Relaxed surfaces of Sr7Pd4 (C2/m)

Miller indices refer to the conventional cell with roughly a = 18.6 Å, b = 4.4 Å, c = 17.7 Å, beta = 105.4°. A slab's termination, or an adsorbate's site, needn't be the most stable one. Unless it was free, the lattice is the bulk crystal's, which may come from another functional.

A (100) slab (8 Pd and 14 Sr atoms), relaxed in RPBE with the first 8 atoms held:
22
Lattice="4.5341 0 0 0 18.0709 0 0 0 23.2232" pbc="T T F"
Pd 0 15.249 10.333
Sr 2.267 2.883 10.572
Sr 0 12.161 11.275
Sr 0 0 11.612
Sr 2.267 9.035 11.612
Sr 0 5.91 11.948
Sr 2.267 15.188 12.652
Pd 0 2.822 12.89
Sr 0 13.177 7.831
Sr 0 4.694 7.938
Sr 0 8.813 8.398
Sr 2.267 17.047 8.581
Pd 0 1.434 8.864
Pd 2.267 11.078 9.074
Pd 2.267 6.287 9.522
Pd 2.267 11.784 13.701
Pd 2.267 6.993 14.15
Pd 0 16.637 14.359
Sr 2.267 1.024 14.642
Sr 0 9.258 14.826
Sr 0 13.376 15.286
Sr 0 4.894 15.392

A (100) slab (8 Pd and 14 Sr atoms), relaxed in RPBE with the first 12 atoms held:
22
Lattice="4.5341 0 0 0 18.0709 0 0 0 23.2232" pbc="T T F"
Sr 0 13.177 6.581
Sr 0 4.694 6.688
Sr 0 8.813 7.148
Sr 2.267 17.047 7.331
Pd 0 1.434 7.614
Pd 2.267 11.078 7.824
Pd 2.267 6.287 8.272
Pd 0 15.249 9.083
Sr 2.267 2.883 9.322
Sr 0 12.161 10.025
Sr 0 0 10.362
Sr 2.267 9.035 10.362
Sr 0 5.906 10.562
Sr 2.267 15.118 11.308
Pd 0 2.754 11.827
Pd 2.267 11.775 12.432
Pd 2.267 6.987 12.837
Pd 0 16.566 13.067
Sr 2.267 0.938 13.429
Sr 0 9.243 13.562
Sr 0 13.382 14.01
Sr 0 4.915 14.069

A (100) slab with C added as an adsorbate (1 C, 16 Pd and 28 Sr atoms), relaxed in RPBE with the first 24 atoms held:
45
Lattice="9.0683 0 0 0 18.0709 0 0 0 23.2232" pbc="T T F"
Sr 0 13.177 6.581
Sr 4.534 13.177 6.581
Sr 0 4.694 6.688
Sr 4.534 4.694 6.688
Sr 0 8.813 7.148
Sr 4.534 8.813 7.148
Sr 2.267 17.047 7.331
Sr 6.801 17.047 7.331
Pd 0 1.434 7.614
Pd 4.534 1.434 7.614
Pd 2.267 11.078 7.824
Pd 6.801 11.078 7.824
Pd 2.267 6.287 8.272
Pd 6.801 6.287 8.272
Pd 0 15.249 9.083
Pd 4.534 15.249 9.083
Sr 2.267 2.883 9.322
Sr 6.801 2.883 9.322
Sr 0 12.161 10.025
Sr 4.534 12.161 10.025
Sr 0 0 10.362
Sr 4.534 0 10.362
Sr 2.267 9.035 10.362
Sr 6.801 9.035 10.362
Sr 0 5.927 10.563
Sr 4.534 5.927 10.563
Sr 2.267 14.978 11.055
Sr 6.801 15.116 11.41
Pd 4.568 2.836 11.81
Pd 9.035 2.836 11.81
Pd 2.267 11.657 12.368
Pd 6.801 11.928 12.481
Pd 2.267 7.059 12.866
Pd 6.801 7.081 12.867
Pd 0.622 16.543 13.263
Pd 3.912 16.543 13.263
Sr 2.267 1.298 13.441
Sr 6.801 1.227 13.466
Sr 0.014 9.354 13.559
Sr 4.52 9.354 13.559
C 2.267 15.599 13.763
Sr 0.002 5.073 14.116
Sr 4.532 5.073 14.116
Sr 0.289 13.562 14.08
Sr 4.245 13.562 14.08

A (100) slab with C added as an adsorbate (1 C, 16 Pd and 28 Sr atoms), relaxed in RPBE with the first 24 atoms held:
45
Lattice="9.0683 0 0 0 18.0709 0 0 0 23.2232" pbc="T T F"
Sr 0 13.177 6.581
Sr 4.534 13.177 6.581
Sr 0 4.694 6.688
Sr 4.534 4.694 6.688
Sr 0 8.813 7.148
Sr 4.534 8.813 7.148
Sr 2.267 17.047 7.331
Sr 6.801 17.047 7.331
Pd 0 1.434 7.614
Pd 4.534 1.434 7.614
Pd 2.267 11.078 7.824
Pd 6.801 11.078 7.824
Pd 2.267 6.287 8.272
Pd 6.801 6.287 8.272
Pd 0 15.249 9.083
Pd 4.534 15.249 9.083
Sr 2.267 2.883 9.322
Sr 6.801 2.883 9.322
Sr 0 12.161 10.025
Sr 4.534 12.161 10.025
Sr 0 0 10.362
Sr 4.534 0 10.362
Sr 2.267 9.035 10.362
Sr 6.801 9.035 10.362
Sr 0 5.941 10.553
Sr 4.534 5.912 10.565
Sr 2.257 15.121 11.343
Sr 6.812 15.12 11.342
Pd 4.535 2.815 11.793
Pd 0.003 2.558 12.084
Pd 2.262 11.772 12.44
Pd 6.807 11.772 12.439
Pd 2.266 6.991 12.854
Pd 6.805 6.991 12.854
C 0 0.807 12.981
Pd 4.535 16.512 13.062
Pd 0.001 16.91 13.161
Sr 2.521 0.966 13.629
Sr 6.548 0.967 13.628
Sr 0.001 9.226 13.56
Sr 4.535 9.256 13.562
Sr 0 13.292 14.048
Sr 4.534 13.352 14.017
Sr 0.003 4.964 14.114
Sr 4.537 5.002 14.103

A (100) slab with C added as an adsorbate (1 C, 16 Pd and 28 Sr atoms), relaxed in RPBE with the first 24 atoms held:
45
Lattice="9.0683 0 0 0 18.0709 0 0 0 23.2232" pbc="T T F"
Sr 0 13.177 6.581
Sr 4.534 13.177 6.581
Sr 0 4.694 6.688
Sr 4.534 4.694 6.688
Sr 0 8.813 7.148
Sr 4.534 8.813 7.148
Sr 2.267 17.047 7.331
Sr 6.801 17.047 7.331
Pd 0 1.434 7.614
Pd 4.534 1.434 7.614
Pd 2.267 11.078 7.824
Pd 6.801 11.078 7.824
Pd 2.267 6.287 8.272
Pd 6.801 6.287 8.272
Pd 0 15.249 9.083
Pd 4.534 15.249 9.083
Sr 2.267 2.883 9.322
Sr 6.801 2.883 9.322
Sr 0 12.161 10.025
Sr 4.534 12.161 10.025
Sr 0 0 10.362
Sr 4.534 0 10.362
Sr 2.267 9.035 10.362
Sr 6.801 9.035 10.362
Sr 4.542 5.915 10.567
Sr 9.06 5.915 10.567
Sr 2.267 15.14 11.296
Sr 6.8 15.101 11.424
Pd 4.54 2.774 11.828
Pd 9.061 2.773 11.828
Pd 2.265 11.754 12.227
Pd 6.801 11.817 12.503
Pd 2.267 6.978 12.867
Pd 6.8 7.017 12.885
Pd 0.036 16.588 13.096
Pd 4.496 16.588 13.096
Sr 2.266 0.96 13.439
Sr 6.801 0.938 13.453
Sr 0.207 9.412 13.676
Sr 4.326 9.413 13.676
Sr 4.556 4.937 14.099
Sr 9.05 4.937 14.099
C 2.268 11.457 14.14
Sr 0.132 13.29 14.132
Sr 4.402 13.29 14.132

A (100) slab with C added as an adsorbate (1 C, 16 Pd and 28 Sr atoms), relaxed in RPBE with the first 24 atoms held:
45
Lattice="9.0683 0 0 0 18.0709 0 0 0 23.2232" pbc="T T F"
Sr 0 13.177 6.581
Sr 4.534 13.177 6.581
Sr 0 4.694 6.688
Sr 4.534 4.694 6.688
Sr 0 8.813 7.148
Sr 4.534 8.813 7.148
Sr 2.267 17.047 7.331
Sr 6.801 17.047 7.331
Pd 0 1.434 7.614
Pd 4.534 1.434 7.614
Pd 2.267 11.078 7.824
Pd 6.801 11.078 7.824
Pd 2.267 6.287 8.272
Pd 6.801 6.287 8.272
Pd 0 15.249 9.083
Pd 4.534 15.249 9.083
Sr 2.267 2.883 9.322
Sr 6.801 2.883 9.322
Sr 0 12.161 10.025
Sr 4.534 12.161 10.025
Sr 0 0 10.362
Sr 4.534 0 10.362
Sr 2.267 9.035 10.362
Sr 6.801 9.035 10.362
Sr 4.531 5.845 10.543
Sr 0.151 5.9 10.537
Sr 2.253 15.08 11.275
Sr 6.808 15.066 11.25
Pd 4.543 2.76 11.875
Pd 0.078 2.697 11.994
Pd 2.307 11.973 12.398
Pd 6.713 11.89 12.455
Pd 5.586 7.452 12.829
Pd 2.561 7.295 12.86
Pd 4.616 16.579 13.025
C 0.728 6.509 13.093
Pd 8.99 16.428 13.06
Sr 6.828 0.822 13.487
Sr 2.215 0.42 13.59
Sr 2.381 4.424 13.598
Sr 7.572 5.117 13.607
Sr 8.847 8.893 13.67
Sr 4.308 9.894 13.741
Sr 9.054 13.274 14.039
Sr 4.532 13.712 14.089

A (100) slab with C added as an adsorbate (1 C, 16 Pd and 28 Sr atoms), relaxed in RPBE with the first 24 atoms held:
45
Lattice="9.0683 0 0 0 18.0709 0 0 0 23.2232" pbc="T T F"
Sr 0 13.177 6.581
Sr 4.534 13.177 6.581
Sr 0 4.694 6.688
Sr 4.534 4.694 6.688
Sr 0 8.813 7.148
Sr 4.534 8.813 7.148
Sr 2.267 17.047 7.331
Sr 6.801 17.047 7.331
Pd 0 1.434 7.614
Pd 4.534 1.434 7.614
Pd 2.267 11.078 7.824
Pd 6.801 11.078 7.824
Pd 2.267 6.287 8.272
Pd 6.801 6.287 8.272
Pd 0 15.249 9.083
Pd 4.534 15.249 9.083
Sr 2.267 2.883 9.322
Sr 6.801 2.883 9.322
Sr 0 12.161 10.025
Sr 4.534 12.161 10.025
Sr 0 0 10.362
Sr 4.534 0 10.362
Sr 2.267 9.035 10.362
Sr 6.801 9.035 10.362
Sr 0 5.951 10.645
Sr 4.534 5.888 10.747
Sr 2.285 15.023 11.251
Sr 6.783 15.024 11.251
Pd 0 2.824 11.794
Pd 4.533 2.79 12.013
Pd 2.285 11.734 12.428
Pd 6.783 11.734 12.428
Pd 2.278 7.19 12.736
Pd 6.794 7.19 12.736
Pd 0.001 16.223 13.002
Pd 4.534 16.385 13.037
Sr 2.135 4.212 13.621
Sr 6.933 4.211 13.621
Sr 0.001 9.22 13.571
Sr 4.535 9.278 13.582
Sr 2.04 0.43 13.684
Sr 7.029 0.429 13.685
C 0 2.339 13.693
Sr 0 13.252 14.031
Sr 4.534 13.351 14.031

A (100) slab with O added as an adsorbate (1 O, 16 Pd and 28 Sr atoms), relaxed in RPBE with the first 24 atoms held:
45
Lattice="9.0683 0 0 0 18.0709 0 0 0 23.2232" pbc="T T F"
Sr 0 13.177 6.581
Sr 4.534 13.177 6.581
Sr 0 4.694 6.688
Sr 4.534 4.694 6.688
Sr 0 8.813 7.148
Sr 4.534 8.813 7.148
Sr 2.267 17.047 7.331
Sr 6.801 17.047 7.331
Pd 0 1.434 7.614
Pd 4.534 1.434 7.614
Pd 2.267 11.078 7.824
Pd 6.801 11.078 7.824
Pd 2.267 6.287 8.272
Pd 6.801 6.287 8.272
Pd 0 15.249 9.083
Pd 4.534 15.249 9.083
Sr 2.267 2.883 9.322
Sr 6.801 2.883 9.322
Sr 0 12.161 10.025
Sr 4.534 12.161 10.025
Sr 0 0 10.362
Sr 4.534 0 10.362
Sr 2.267 9.035 10.362
Sr 6.801 9.035 10.362
Sr 4.56 5.904 10.623
Sr 9.042 5.904 10.623
Sr 2.267 15.112 11.307
Sr 6.801 15.113 11.323
Pd 4.73 2.757 11.703
Pd 8.872 2.757 11.703
Pd 2.267 11.792 12.428
Pd 6.801 11.786 12.436
Pd 2.267 7.072 12.788
Pd 6.801 7.08 12.814
Pd 0.013 16.529 13.065
Pd 4.521 16.529 13.065
Sr 6.801 0.764 13.444
Sr 2.267 1.388 13.521
Sr 4.551 9.252 13.559
Sr 9.051 9.252 13.559
Sr -0.001 13.377 14.016
Sr 4.535 13.377 14.016
Sr 0.39 4.644 14.178
Sr 4.144 4.644 14.178
O 2.267 3.435 14.667

A (100) slab with O added as an adsorbate (1 O, 16 Pd and 28 Sr atoms), relaxed in RPBE with the first 24 atoms held:
45
Lattice="9.0683 0 0 0 18.0709 0 0 0 23.2232" pbc="T T F"
Sr 0 13.177 6.581
Sr 4.534 13.177 6.581
Sr 0 4.694 6.688
Sr 4.534 4.694 6.688
Sr 0 8.813 7.148
Sr 4.534 8.813 7.148
Sr 2.267 17.047 7.331
Sr 6.801 17.047 7.331
Pd 0 1.434 7.614
Pd 4.534 1.434 7.614
Pd 2.267 11.078 7.824
Pd 6.801 11.078 7.824
Pd 2.267 6.287 8.272
Pd 6.801 6.287 8.272
Pd 0 15.249 9.083
Pd 4.534 15.249 9.083
Sr 2.267 2.883 9.322
Sr 6.801 2.883 9.322
Sr 0 12.161 10.025
Sr 4.534 12.161 10.025
Sr 0 0 10.362
Sr 4.534 0 10.362
Sr 2.267 9.035 10.362
Sr 6.801 9.035 10.362
Sr 4.578 5.888 10.622
Sr 9.024 5.888 10.622
O 2.267 0.734 10.684
Sr 2.267 15.14 11.31
Sr 6.801 15.051 11.324
Pd 5.386 2.884 12.124
Pd 8.217 2.884 12.124
Pd 2.267 11.758 12.418
Pd 6.801 11.772 12.415
Pd 2.267 6.942 12.85
Pd 6.801 7.024 12.882
Sr 2.267 1.153 12.963
Pd 4.558 16.409 13.117
Pd 9.044 16.409 13.117
Sr 0.008 9.222 13.564
Sr 4.526 9.222 13.564
Sr 6.801 0.519 13.726
Sr 0.002 13.316 14.017
Sr 4.532 13.316 14.017
Sr 4.604 4.965 14.17
Sr 8.999 4.965 14.17

A (100) slab with O added as an adsorbate (1 O, 16 Pd and 28 Sr atoms), relaxed in RPBE with the first 24 atoms held:
45
Lattice="9.0683 0 0 0 18.0709 0 0 0 23.2232" pbc="T T F"
Sr 0 13.177 6.581
Sr 4.534 13.177 6.581
Sr 0 4.694 6.688
Sr 4.534 4.694 6.688
Sr 0 8.813 7.148
Sr 4.534 8.813 7.148
Sr 2.267 17.047 7.331
Sr 6.801 17.047 7.331
Pd 0 1.434 7.614
Pd 4.534 1.434 7.614
Pd 2.267 11.078 7.824
Pd 6.801 11.078 7.824
Pd 2.267 6.287 8.272
Pd 6.801 6.287 8.272
Pd 0 15.249 9.083
Pd 4.534 15.249 9.083
Sr 2.267 2.883 9.322
Sr 6.801 2.883 9.322
Sr 0 12.161 10.025
Sr 4.534 12.161 10.025
Sr 0 0 10.362
Sr 4.534 0 10.362
Sr 2.267 9.035 10.362
Sr 6.801 9.035 10.362
Sr 4.534 5.828 10.499
Sr 0 5.835 10.715
Sr 2.254 15.062 11.264
Sr 6.814 15.062 11.264
Pd 0 2.584 11.892
Pd 4.534 2.777 11.91
Pd 2.419 11.995 12.378
Pd 6.649 11.995 12.378
Pd 3.124 7.399 12.76
Pd 5.944 7.399 12.76
Pd 4.534 16.56 13.001
Pd 0 16.357 13.077
O 0 5.726 13.379
Sr 2.056 4.597 13.545
Sr 7.012 4.597 13.545
Sr 2.225 0.529 13.552
Sr 6.844 0.529 13.552
Sr 0 8.009 13.747
Sr 4.534 9.9 13.702
Sr 0 13.075 13.999
Sr 4.534 13.739 14.109

A (100) slab (16 Pd and 28 Sr atoms), relaxed in RPBE with the first 24 atoms held:
44
Lattice="9.0683 0 0 0 18.0709 0 0 0 23.2232" pbc="T T F"
Sr 0 13.177 6.581
Sr 4.534 13.177 6.581
Sr 0 4.694 6.688
Sr 4.534 4.694 6.688
Sr 0 8.813 7.148
Sr 4.534 8.813 7.148
Sr 2.267 17.047 7.331
Sr 6.801 17.047 7.331
Pd 0 1.434 7.614
Pd 4.534 1.434 7.614
Pd 2.267 11.078 7.824
Pd 6.801 11.078 7.824
Pd 2.267 6.287 8.272
Pd 6.801 6.287 8.272
Pd 0 15.249 9.083
Pd 4.534 15.249 9.083
Sr 2.267 2.883 9.322
Sr 6.801 2.883 9.322
Sr 0 12.161 10.025
Sr 4.534 12.161 10.025
Sr 0 0 10.362
Sr 4.534 0 10.362
Sr 2.267 9.035 10.362
Sr 6.801 9.035 10.362
Sr 0.001 5.906 10.565
Sr 4.533 5.906 10.565
Sr 2.267 15.118 11.314
Sr 6.801 15.119 11.311
Pd 4.544 2.757 11.822
Pd 9.058 2.757 11.822
Pd 2.267 11.795 12.434
Pd 6.801 11.786 12.435
Pd 2.267 6.986 12.841
Pd 6.801 6.98 12.849
Pd 4.536 16.573 13.064
Pd 9.066 16.573 13.064
Sr 2.267 0.928 13.447
Sr 6.801 0.927 13.447
Sr 0.005 9.238 13.565
Sr 4.529 9.238 13.565
Sr 4.537 13.376 14.009
Sr 9.065 13.376 14.009
Sr 4.542 4.923 14.088
Sr 9.06 4.923 14.088
